Relaxed structures from a DFT study of a free-standing (100) film of 6 cation layers cut from non-polar orthorhombic (Pbcn) Hf0.5Zr0.5O2; indexed on a 4.9 × 5.7 × 5.2 Å cell, Hf and Zr in alternate planes, with 1 H2O taken up on each face per 30 Å² cell

They can include metastable forms, forms that only their symmetry keeps from distorting, and reference structures, such as a clean host or a free molecule. Many lattices were held, and may come from another functional. Learned potentials proposed many of the starting structures, and made any amorphous part.

A film (4 H, 6 Hf, 26 O and 6 Zr atoms), relaxed in r2SCAN+rVV10:
42
Lattice="5.2088 0 0 0 5.6945 0 0 0 29.6" pbc="T T F"
H 0.398 2.579 6.981
H 3.641 4.487 7.167
O 0.268 0.43 7.508
O 2.937 5.087 7.466
O 0.001 3.169 7.637
Hf 1.209 4.678 8.55
Zr 4.023 1.018 8.646
O 2.171 0.568 9.673
O 4.792 5.126 9.77
O 2.21 3.38 9.886
O 4.767 2.173 10.114
Hf 1.315 1.784 11.08
Zr 3.865 3.873 11.109
O 2.945 2.278 12.239
O 0.391 3.438 12.204
O 2.967 5.118 12.439
O 0.398 0.584 12.457
Zr 3.904 1.062 13.571
Hf 1.295 4.651 13.566
O 2.211 0.569 14.702
O 4.82 5.098 14.674
O 4.82 2.251 14.939
O 2.21 3.416 14.911
Hf 1.295 1.804 16.047
Zr 3.903 3.909 16.042
O 2.967 2.271 17.174
O 0.398 3.432 17.156
O 0.391 0.592 17.41
O 2.946 5.125 17.375
Zr 3.864 1.027 18.506
Hf 1.315 4.632 18.533
O 4.768 5.023 19.501
O 2.21 0.533 19.728
O 4.792 2.279 19.844
O 2.172 3.415 19.937
Zr 4.021 3.865 20.964
Hf 1.209 1.832 21.066
O 0.01 0.33 21.983
O 2.939 2.243 22.148
O 0.271 3.285 22.102
H 3.64 1.645 22.454
H 0.408 5.414 22.619

A film (4 H, 6 Hf, 26 O and 6 Zr atoms), relaxed in r2SCAN+rVV10:
42
Lattice="5.2088 0 0 0 5.6945 0 0 0 30.3" pbc="T T F"
H 0.405 2.533 7.013
H 3.625 4.474 7.164
O 0.258 0.41 7.529
O 2.925 5.069 7.479
O 0.007 3.147 7.646
Hf 1.198 4.652 8.563
Zr 4.01 0.991 8.668
O 2.162 0.54 9.694
O 4.782 5.098 9.786
O 2.202 3.353 9.9
O 4.76 2.148 10.131
Hf 1.307 1.76 11.097
Zr 3.853 3.847 11.125
O 0.386 3.416 12.214
O 2.939 2.25 12.258
O 0.392 0.558 12.475
O 2.962 5.09 12.46
Zr 3.901 1.037 13.593
Hf 1.285 4.627 13.58
O 2.208 0.539 14.722
O 4.819 5.081 14.7
O 4.836 2.241 14.934
O 2.207 3.398 14.93
Hf 1.304 1.788 16.057
Zr 3.897 3.877 16.059
O 3.016 2.193 17.134
O 0.399 3.417 17.174
O 0.413 0.589 17.447
O 2.99 5.085 17.436
Hf 1.291 4.635 18.536
Zr 3.882 1.008 18.558
O 4.859 5.093 19.644
O 2.231 3.237 19.68
O 2.299 0.41 19.833
O 4.833 2.213 19.929
Zr 3.864 3.725 20.87
Hf 1.37 1.792 21.111
O 2.877 2.539 22.105
O 0.337 3.414 22.074
H 0.736 4.27 22.349
O 0.707 0.347 22.377
H 0.531 0.602 23.287

A film (4 H, 6 Hf, 26 O and 6 Zr atoms), relaxed in r2SCAN+rVV10:
42
Lattice="5.2088 0 0 0 5.6945 0 0 0 30.9" pbc="T T F"
H 0.461 3.488 6.987
H 0.704 1.451 7.916
O 0.658 3.227 7.892
O 0.309 0.596 8.196
O 2.847 5.416 8.161
Hf 1.34 4.666 9.154
Zr 3.833 0.907 9.398
O 4.805 5.088 10.337
O 2.276 3.276 10.424
O 2.206 0.408 10.592
O 4.832 2.271 10.625
Hf 1.266 1.815 11.729
Zr 3.853 3.882 11.706
O 2.964 2.263 12.831
O 0.391 3.469 12.811
O 0.377 0.597 13.093
O 2.995 5.065 13.137
Zr 3.878 1.059 14.212
Hf 1.277 4.664 14.206
O 2.187 0.575 15.339
O 4.819 5.124 15.341
O 4.819 2.277 15.544
O 2.187 3.422 15.547
Hf 1.277 1.816 16.68
Zr 3.878 3.905 16.673
O 2.995 2.217 17.749
O 0.377 3.443 17.794
O 0.391 0.619 18.072
O 2.965 5.109 18.055
Zr 3.854 1.034 19.178
Hf 1.266 4.662 19.157
O 2.206 3.259 20.298
O 4.832 5.117 20.264
O 2.274 0.433 20.455
O 4.807 2.236 20.551
Zr 3.837 3.749 21.489
Hf 1.344 1.817 21.733
O 2.851 2.565 22.726
O 0.313 3.442 22.691
O 0.689 0.372 23.002
H 0.711 4.298 22.968
H 0.512 0.626 23.913
